Relaxed structures: P63/mmc MoS2(0001) on Immm K2PtS2(011)

10 cells of MoS2(0001) on 4 of K2PtS2(011), with [1-210] along [11-1]; the film is strained by +0.7% and −4.0% in the plane and +1.5% along its normal. The learned potential PET-MAD placed the film on the substrate, for up to three pairs of terminations. DFT then relaxed up to 6 Å on each side of the interface, with the rest of the substrate held and the rest of the film rigid, and the same atoms of each slab alone.

The interface (32 K, 40 Mo, 16 Pt and 112 S atoms), relaxed in r2SCAN+rVV10:
200
Lattice="1.8051 5.8401 0 -12.6355 5.8401 0 0 0 60.48" pbc="T T F"
K -0.001 1.288 7.802
K -9.026 7.128 7.802
K -5.416 7.128 7.802
K -1.806 7.128 7.802
S -5.419 3.858 8.168
S -1.809 3.858 8.168
S -10.834 9.698 8.168
S -7.224 9.698 8.168
Pt -7.226 4.74 9.413
Pt -3.615 4.74 9.413
Pt -0.005 4.74 9.413
Pt -9.031 10.58 9.413
S -9.029 5.673 10.638
S -5.419 5.673 10.638
S -1.809 5.673 10.638
S -10.834 11.513 10.638
K -1.806 2.476 11.17
K -10.831 8.316 11.17
K -7.221 8.316 11.17
K -3.611 8.316 11.17
K -10.83 5.433 13.29
K -7.22 5.433 13.29
K -3.61 5.433 13.29
K 0 5.433 13.29
S -3.61 2.225 13.796
S 0 2.225 13.796
S -9.025 8.065 13.796
S -5.415 8.065 13.796
Pt -5.415 3.152 15.019
Pt -1.805 3.152 15.019
Pt -10.83 8.993 15.019
Pt -7.22 8.993 15.019
S -7.22 4.08 16.243
S -3.61 4.08 16.243
S 0 4.08 16.243
S -9.025 9.92 16.243
K 0 0.871 16.749
K -9.025 6.712 16.749
K -5.415 6.712 16.749
K -1.805 6.712 16.749
K -5.415 3.857 18.913
K -1.805 3.857 18.913
K -10.83 9.697 18.913
K -7.22 9.697 18.913
S -10.83 6.489 19.419
S -7.22 6.489 19.419
S -3.61 6.489 19.419
S 0 6.489 19.419
Pt 0 1.576 20.643
Pt -9.025 7.416 20.643
Pt -5.415 7.416 20.643
Pt -1.805 7.416 20.643
S -5.415 2.504 21.866
S -1.805 2.504 21.866
S -10.83 8.344 21.866
S -7.22 8.344 21.866
K -10.83 5.135 22.372
K -7.22 5.135 22.372
K -3.61 5.135 22.372
K 0 5.135 22.372
K -3.61 2.271 24.522
K 0.001 2.257 24.524
K -9.02 8.098 24.53
K -5.407 8.111 24.527
S -1.802 4.899 25.042
S -10.824 10.726 25.044
S -9.015 4.893 25.052
S -5.409 4.905 25.052
Pt -10.825 5.829 26.272
Pt -7.214 5.842 26.277
Pt 0.007 5.837 26.262
Pt -3.602 5.85 26.267
S 0.005 0.894 27.49
S -9.027 6.739 27.5
S -5.405 6.779 27.478
S -1.789 6.775 27.467
K -10.866 9.3 27.93
K -7.234 9.312 27.945
K -5.385 3.524 27.979
K -1.802 3.506 27.953
S -1.149 0.694 30.85
S -3.323 3.027 30.874
S -0.238 3.611 30.859
S -8.529 4.782 30.879
S -5.472 5.361 30.879
S -2.414 5.946 30.865
S -10.703 7.119 30.854
S -7.632 7.7 30.879
S -4.579 8.283 30.892
S -9.79 10.039 30.866
Mo 0.196 1.856 32.429
Mo -1.974 4.203 32.44
Mo 1.099 4.792 32.427
Mo -10.268 5.377 32.436
Mo -1.068 7.11 32.438
Mo -9.37 8.286 32.443
Mo -5.043 3.618 32.464
Mo -7.199 5.953 32.451
Mo -4.133 6.528 32.452
Mo -6.304 8.874 32.465
S -1.14 0.689 34.009
S -3.301 3.021 34.017
S -0.234 3.611 34.001
S -8.547 4.789 34.026
S -5.473 5.365 34.034
S -2.399 5.942 34.022
S -10.714 7.118 34.013
S -7.647 7.699 34.028
S -4.571 8.278 34.033
S -9.808 10.043 34.007
S 0.216 1.858 37.133
S -5.018 3.61 37.133
S -1.95 4.194 37.133
S 1.119 4.778 37.133
S -10.253 5.362 37.133
S -7.184 5.946 37.133
S -4.116 6.53 37.133
S -1.047 7.114 37.133
S -9.35 8.282 37.133
S -6.282 8.866 37.133
Mo -1.12 0.686 38.705
Mo -3.286 3.022 38.705
Mo -0.218 3.607 38.705
Mo -8.521 4.775 38.705
Mo -5.452 5.359 38.705
Mo -2.384 5.943 38.705
Mo -10.687 7.111 38.705
Mo -7.618 7.695 38.705
Mo -4.55 8.279 38.705
Mo -9.784 10.031 38.705
S 0.216 1.858 40.277
S -5.018 3.61 40.277
S -1.95 4.194 40.277
S 1.119 4.778 40.277
S -10.253 5.362 40.277
S -7.185 5.946 40.277
S -4.116 6.53 40.277
S -1.047 7.114 40.277
S -9.351 8.282 40.277
S -6.282 8.866 40.277
S -1.114 0.69 43.429
S -3.28 3.026 43.429
S -0.211 3.61 43.429
S -8.515 4.778 43.429
S -5.446 5.362 43.429
S -2.378 5.946 43.429
S -10.681 7.114 43.429
S -7.612 7.698 43.429
S -4.544 8.282 43.429
S -9.778 10.034 43.429
Mo 0.222 1.862 44.999
Mo -5.012 3.614 44.999
Mo -1.944 4.198 44.999
Mo 1.125 4.782 44.999
Mo -10.247 5.366 44.999
Mo -7.178 5.95 44.999
Mo -4.11 6.534 44.999
Mo -1.041 7.118 44.999
Mo -9.345 8.286 44.999
Mo -6.276 8.87 44.999
S -1.114 0.69 46.569
S -3.28 3.026 46.569
S -0.212 3.61 46.569
S -8.515 4.778 46.569
S -5.446 5.362 46.569
S -2.378 5.946 46.569
S -10.681 7.114 46.569
S -7.612 7.698 46.569
S -4.544 8.282 46.569
S -9.778 10.034 46.569
S 0.232 1.887 49.615
S -5.003 3.639 49.615
S -1.935 4.223 49.615
S 1.134 4.807 49.615
S -10.238 5.391 49.615
S -7.169 5.975 49.615
S -4.101 6.559 49.615
S -1.032 7.143 49.615
S -9.335 8.311 49.615
S -6.267 8.895 49.615
Mo -1.106 0.717 51.186
Mo -3.272 3.053 51.186
Mo -0.204 3.637 51.186
Mo -8.507 4.805 51.186
Mo -5.438 5.389 51.186
Mo -2.37 5.973 51.186
Mo -10.673 7.141 51.186
Mo -7.604 7.725 51.186
Mo -4.536 8.309 51.186
Mo -9.77 10.061 51.186
S 0.229 1.887 52.757
S -5.006 3.639 52.757
S -1.937 4.223 52.757
S 1.131 4.808 52.757
S -10.24 5.391 52.757
S -7.172 5.976 52.757
S -4.103 6.559 52.757
S -1.035 7.144 52.757
S -9.338 8.312 52.757
S -6.269 8.896 52.757

The strained slab of P63/mmc MoS2(0001) alone (40 Mo and 80 S atoms), relaxed in r2SCAN+rVV10:
120
Lattice="1.8051 5.8401 0 -12.6355 5.8401 0 0 0 35.84" pbc="T T F"
S -1.127 0.697 7.016
S -3.293 3.033 7.016
S -0.224 3.617 7.016
S -8.528 4.785 7.017
S -5.459 5.37 7.016
S -2.391 5.953 7.016
S -10.694 7.121 7.016
S -7.626 7.705 7.016
S -4.556 8.289 7.016
S -9.792 10.04 7.016
Mo 0.208 1.868 8.586
Mo -5.027 3.619 8.587
Mo -1.958 4.204 8.586
Mo 1.11 4.788 8.586
Mo -10.262 5.371 8.587
Mo -7.193 5.955 8.586
Mo -4.124 6.54 8.587
Mo -1.056 7.124 8.586
Mo -9.359 8.291 8.587
Mo -6.29 8.875 8.587
S -1.131 0.697 10.157
S -3.297 3.033 10.156
S -0.228 3.617 10.156
S -8.532 4.785 10.156
S -5.463 5.368 10.156
S -2.393 5.954 10.156
S -10.698 7.121 10.156
S -7.628 7.705 10.156
S -4.56 8.289 10.157
S -9.795 10.041 10.156
S 0.217 1.895 13.201
S -5.018 3.647 13.201
S -1.949 4.231 13.201
S 1.119 4.815 13.201
S -10.253 5.399 13.201
S -7.184 5.983 13.201
S -4.115 6.567 13.201
S -1.047 7.151 13.201
S -9.35 8.319 13.201
S -6.282 8.903 13.201
Mo -1.12 0.724 14.773
Mo -3.286 3.06 14.773
Mo -0.217 3.644 14.773
Mo -8.521 4.812 14.773
Mo -5.452 5.396 14.773
Mo -2.383 5.98 14.773
Mo -10.687 7.148 14.773
Mo -7.618 7.732 14.773
Mo -4.549 8.316 14.773
Mo -9.784 10.068 14.773
S 0.217 1.895 16.344
S -5.018 3.647 16.344
S -1.95 4.231 16.344
S 1.119 4.815 16.344
S -10.253 5.399 16.344
S -7.184 5.983 16.344
S -4.116 6.567 16.344
S -1.047 7.151 16.344
S -9.35 8.319 16.344
S -6.282 8.903 16.344
S -1.114 0.727 19.496
S -3.28 3.063 19.496
S -0.211 3.647 19.496
S -8.514 4.815 19.496
S -5.446 5.399 19.496
S -2.377 5.984 19.496
S -10.681 7.152 19.496
S -7.612 7.736 19.496
S -4.543 8.319 19.496
S -9.778 10.072 19.496
Mo 0.223 1.899 21.066
Mo -5.012 3.651 21.066
Mo -1.943 4.235 21.066
Mo 1.125 4.819 21.066
Mo -10.247 5.403 21.066
Mo -7.178 5.987 21.066
Mo -4.11 6.571 21.066
Mo -1.041 7.155 21.066
Mo -9.344 8.323 21.066
Mo -6.276 8.907 21.066
S -1.114 0.727 22.637
S -3.28 3.063 22.637
S -0.211 3.647 22.637
S -8.515 4.815 22.637
S -5.446 5.399 22.637
S -2.377 5.983 22.637
S -10.681 7.151 22.637
S -7.612 7.735 22.637
S -4.543 8.319 22.637
S -9.778 10.072 22.637
S -2.837 1.34 25.683
S 0.232 1.924 25.683
S -5.003 3.676 25.683
S -1.934 4.26 25.683
S 1.134 4.844 25.683
S -10.238 5.428 25.683
S -7.169 6.012 25.683
S -4.1 6.596 25.683
S -9.335 8.348 25.683
S -6.266 8.932 25.683
Mo -1.106 0.754 27.253
Mo -3.272 3.09 27.253
Mo -0.203 3.674 27.253
Mo -8.507 4.842 27.253
Mo -5.438 5.426 27.253
Mo -2.369 6.01 27.253
Mo -10.673 7.178 27.253
Mo -7.604 7.762 27.253
Mo -4.535 8.346 27.253
Mo -9.77 10.098 27.253
S -2.839 1.341 28.824
S 0.229 1.925 28.824
S -5.005 3.677 28.824
S -1.937 4.261 28.824
S 1.132 4.845 28.824
S -10.24 5.429 28.824
S -7.172 6.013 28.824
S -4.103 6.597 28.824
S -9.338 8.349 28.824
S -6.269 8.933 28.824
